Relaxed structures: In0.6875Ga0.3125As/AlAs0.625Sb0.375 on In0.75Al0.25As(001)

Each layer is strained to the substrate's lattice, and an alloy is one quasirandom cell.

Bulk AlAs0.625Sb0.375, strained in its (001) plane (AlAs0.625Sb0.375), relaxed in r2SCAN+rVV10:
{"group": "Pm", "cell": {"a": 8.458, "b": 8.458, "c": 11.433, "beta": 90.0}, "sites": [["Al", "1a", 0.0019, 0, 0.5569], ["Al", "1a", 0.0124, 0, 0.0728], ["Al", "1a", 0.4861, 0, 0.0686], ["Al", "1a", 0.4999, 0, 0.5428], ["Al", "1b", 0.0008, 0.5, 0.0825], ["Al", "1b", 0.0136, 0.5, 0.5657], ["Al", "1b", 0.4843, 0.5, 0.5521], ["Al", "1b", 0.4991, 0.5, 0.0778], ["Al", "2c", 0.2375, 0.2358, 0.815], ["Al", "2c", 0.2478, 0.2486, 0.3143], ["Al", "2c", 0.7515, 0.2366, 0.3061], ["Al", "2c", 0.7643, 0.2494, 0.8046], ["As", "1a", 0.2452, 0, 0.9433], ["As", "1a", 0.2465, 0, 0.4321], ["As", "1a", 0.7546, 0, 0.4327], ["As", "1b", 0.2444, 0.5, 0.4309], ["As", "2c", 0.0036, 0.2456, 0.1932], ["As", "2c", 0.0057, 0.2459, 0.6812], ["As", "2c", 0.4958, 0.2457, 0.1928], ["Sb", "1a", 0.7531, 0, 0.9428], ["Sb", "1b", 0.2461, 0.5, 0.9419], ["Sb", "1b", 0.7531, 0.5, 0.433], ["Sb", "1b", 0.7541, 0.5, 0.9426], ["Sb", "2c", 0.4963, 0.2457, 0.6835]]}

A superlattice of the two layers (24 Al, 41 As, 6 Ga, 18 In and 7 Sb atoms), relaxed in r2SCAN:
96
Lattice="8.4584 0 0 0 8.4584 0 0 0 34.9113" pbc="T T T"
In 0.005 0.014 0.649
In 0.005 4.215 0.611
Ga 4.227 0.083 0.67
In 4.226 4.137 0.674
As 2.221 0.028 2.129
As 6.24 0.037 2.114
As 2.099 4.212 2.184
As 6.361 4.2 2.167
In 2.137 2.117 3.745
In 6.323 2.116 3.743
In 2.162 6.349 3.693
In 6.302 6.348 3.65
As 8.44 6.36 5.163
As 0 2.106 5.26
As 4.231 2.222 5.346
As 4.255 6.247 5.291
Ga 4.25 4.259 6.771
In 8.435 4.267 6.761
In 4.251 8.442 6.751
In 8.43 8.427 6.761
As 2.22 4.332 8.192
As 6.336 0 8.338
As 6.236 4.234 8.278
As 2.116 8.36 8.251
Ga 2.153 6.344 9.644
In 2.149 2.122 9.651
Ga 6.301 2.115 9.665
Ga 6.308 6.346 9.655
As 0.002 6.32 10.937
As 8.357 2.136 11.023
As 4.322 2.024 11.148
As 4.23 6.429 11.058
Ga 4.253 8.431 12.545
In 8.44 8.434 12.515
In 4.25 4.253 12.562
In 8.435 4.253 12.556
As 2.21 8.449 13.963
As 6.252 8.426 14.009
As 2.114 4.234 14.071
As 6.342 4.253 14.12
In 2.147 2.087 15.568
In 6.313 2.085 15.581
In 2.132 6.367 15.593
In 6.328 6.367 15.647
As 0.005 2.099 17.105
As 4.226 2.111 17.19
As 4.215 6.343 17.211
As 0.014 6.354 17.172
Al 0.005 0.025 18.454
Al 4.225 0.001 18.504
Al 0.005 4.198 18.453
Al 4.225 4.224 18.519
As 2.094 0.018 19.809
As 6.364 0.015 19.799
As 2.09 4.209 19.844
As 6.369 4.211 19.835
Al 2.021 6.365 21.134
Al 6.438 6.365 21.129
Al 2.102 2.09 21.199
Al 6.357 2.089 21.191
As 4.231 2.061 22.54
As 8.457 2.079 22.55
Sb 4.231 6.373 22.602
As 8.457 6.389 22.56
Al -0.001 4.227 23.819
Al 4.231 4.085 23.938
Al -0.001 0.017 23.988
Al 4.23 0.121 24.1
As 2.076 0.051 25.417
As 6.383 0.051 25.418
Sb 2.075 4.195 25.435
Sb 6.384 4.196 25.437
Al 2.107 6.464 26.824
Al 6.352 6.464 26.825
Al 1.99 2.01 26.947
Al 6.469 2.01 26.947
As 0 2.074 28.422
Sb 4.23 2.075 28.393
Sb 0 6.365 28.413
Sb 4.23 6.38 28.399
Al 0 0.103 29.901
Al 0 4.108 29.862
Al 4.23 4.219 29.938
Al 4.23 0.005 30.008
As 2.078 0.028 31.28
As 6.381 0.029 31.283
As 2.096 4.188 31.267
As 6.364 4.188 31.269
Al 2.007 6.346 32.564
Al 6.452 6.346 32.567
Al 2.123 2.097 32.67
Al 6.337 2.097 32.675
As 4.227 2.021 34.032
As 0.004 2.108 33.963
As 0.002 6.347 33.979
Sb 4.228 6.423 34.014
